Relaxed structures: Im-3m Li(110) on Fm-3m LaMg3(110)

9 cells of Li(110) on 2 of LaMg3(110), with [1-1-1] along [1-1-2]; the film is strained by +1.4% and +1.4% in the plane and −0.9% along its normal. The learned potential PET-MAD placed the film on the substrate, for up to three pairs of terminations. DFT then relaxed up to 6 Å on each side of the interface, with the rest of the substrate held and the rest of the film rigid, and the same atoms of each slab alone.

The interface (La10Li45Mg30), relaxed in r2SCAN+rVV10:
85
Lattice="5.2818 7.4696 0 -5.2818 7.4696 0 0 0 35.84" pbc="T T F"
Mg -2.648 5.513 6.529
Mg 2.633 5.513 6.529
Mg -2.649 9.422 6.533
Mg 2.632 9.422 6.533
La -0.009 7.466 6.685
La 5.273 7.466 6.685
Mg -0.006 3.732 6.867
Mg -0.005 11.202 6.867
La -2.643 3.737 9.215
La 2.639 3.737 9.215
Mg -2.643 7.466 9.23
Mg 2.639 7.466 9.23
Mg -0.001 1.846 9.303
Mg -0.001 5.622 9.303
Mg -0.001 9.316 9.303
Mg -0.001 13.092 9.303
La 0 0 11.877
Mg 0 3.735 11.877
Mg -2.641 5.602 11.877
Mg 2.641 5.602 11.877
La 0 7.47 11.877
Mg -2.641 9.337 11.877
Mg 2.641 9.337 11.877
Mg 0 11.204 11.877
Mg 0 1.797 14.544
La 2.63 3.733 14.528
Mg -0.01 5.626 14.521
Mg -0.012 9.299 14.545
La 2.642 11.195 14.512
Mg -0.005 13.108 14.527
Mg -2.64 7.448 14.591
Mg 2.628 7.458 14.605
Mg 0.029 3.684 17.03
Mg -0.03 11.232 17.057
La 0.028 7.429 17.183
La 5.25 7.435 17.236
Mg -2.587 5.431 17.323
Mg -2.61 9.362 17.266
Mg 2.603 9.534 17.321
Mg 2.589 5.379 17.421
Li 1.798 3.13 19.711
Li -1.421 3.386 19.677
Li -2.391 7.314 19.762
Li 2.265 8.074 19.849
Li -0.445 9.738 19.803
Li 1.224 12.254 19.817
Li 0.349 5.678 19.923
Li 3.754 5.527 20.073
Li 0.054 0.805 20.319
Li -1.648 5.403 22.231
Li 0.127 7.858 22.22
Li 1.925 10.339 22.228
Li -2.742 8.935 22.291
Li -0.364 2.458 22.45
Li 1.533 4.745 22.385
Li -0.919 11.312 22.419
Li 0.794 13.806 22.354
Li 3.248 7.269 22.485
Li 0.243 0.565 24.762
Li 2.003 3.055 24.762
Li -0.931 3.885 24.762
Li 3.764 5.545 24.762
Li 0.83 6.375 24.762
Li -2.105 7.205 24.762
Li 2.59 8.865 24.762
Li -0.344 9.695 24.762
Li 1.416 12.184 24.762
Li -0.344 2.227 27.163
Li 1.417 4.717 27.163
Li -1.517 5.546 27.163
Li -4.452 6.376 27.163
Li 3.178 7.206 27.163
Li 0.243 8.036 27.163
Li -2.691 8.866 27.163
Li 2.004 10.526 27.163
Li -0.93 11.356 27.163
Li 0.241 0.567 29.511
Li 2.002 3.057 29.511
Li -0.933 3.887 29.511
Li 3.762 5.547 29.511
Li 0.828 6.377 29.511
Li -2.107 7.207 29.511
Li 2.588 8.866 29.511
Li -0.346 9.696 29.511
Li 1.415 12.186 29.511

The strained slab of Im-3m Li(110) alone (Li45), relaxed in r2SCAN+rVV10:
45
Lattice="5.2818 7.4696 0 -5.2818 7.4696 0 0 0 23.04" pbc="T T F"
Li 0.235 0.521 6.775
Li 1.995 3.011 6.775
Li -0.939 3.841 6.775
Li 3.756 5.501 6.775
Li 0.822 6.33 6.775
Li -2.113 7.16 6.775
Li 2.582 8.82 6.775
Li -0.352 9.65 6.775
Li 1.408 12.14 6.775
Li -0.348 2.181 9.121
Li 1.412 4.671 9.121
Li -1.522 5.501 9.121
Li -4.457 6.331 9.121
Li 3.173 7.161 9.121
Li 0.238 7.991 9.121
Li -2.696 8.82 9.121
Li 1.999 10.48 9.121
Li -0.935 11.31 9.121
Li 0.237 0.519 11.517
Li 1.998 3.009 11.517
Li -0.936 3.838 11.517
Li 3.758 5.498 11.517
Li 0.824 6.328 11.517
Li -2.11 7.158 11.517
Li 2.585 8.818 11.517
Li -0.35 9.648 11.517
Li 1.411 12.138 11.517
Li -0.349 2.18 13.917
Li 1.412 4.67 13.917
Li -1.522 5.5 13.917
Li -4.457 6.33 13.917
Li 3.172 7.16 13.917
Li 0.238 7.99 13.917
Li -2.696 8.82 13.917
Li 1.999 10.48 13.917
Li -0.936 11.31 13.917
Li 0.236 0.52 16.265
Li 1.996 3.01 16.265
Li -0.938 3.84 16.265
Li 3.757 5.5 16.265
Li 0.823 6.33 16.265
Li -2.112 7.16 16.265
Li 2.583 8.82 16.265
Li -0.351 9.65 16.265
Li 1.409 12.14 16.265
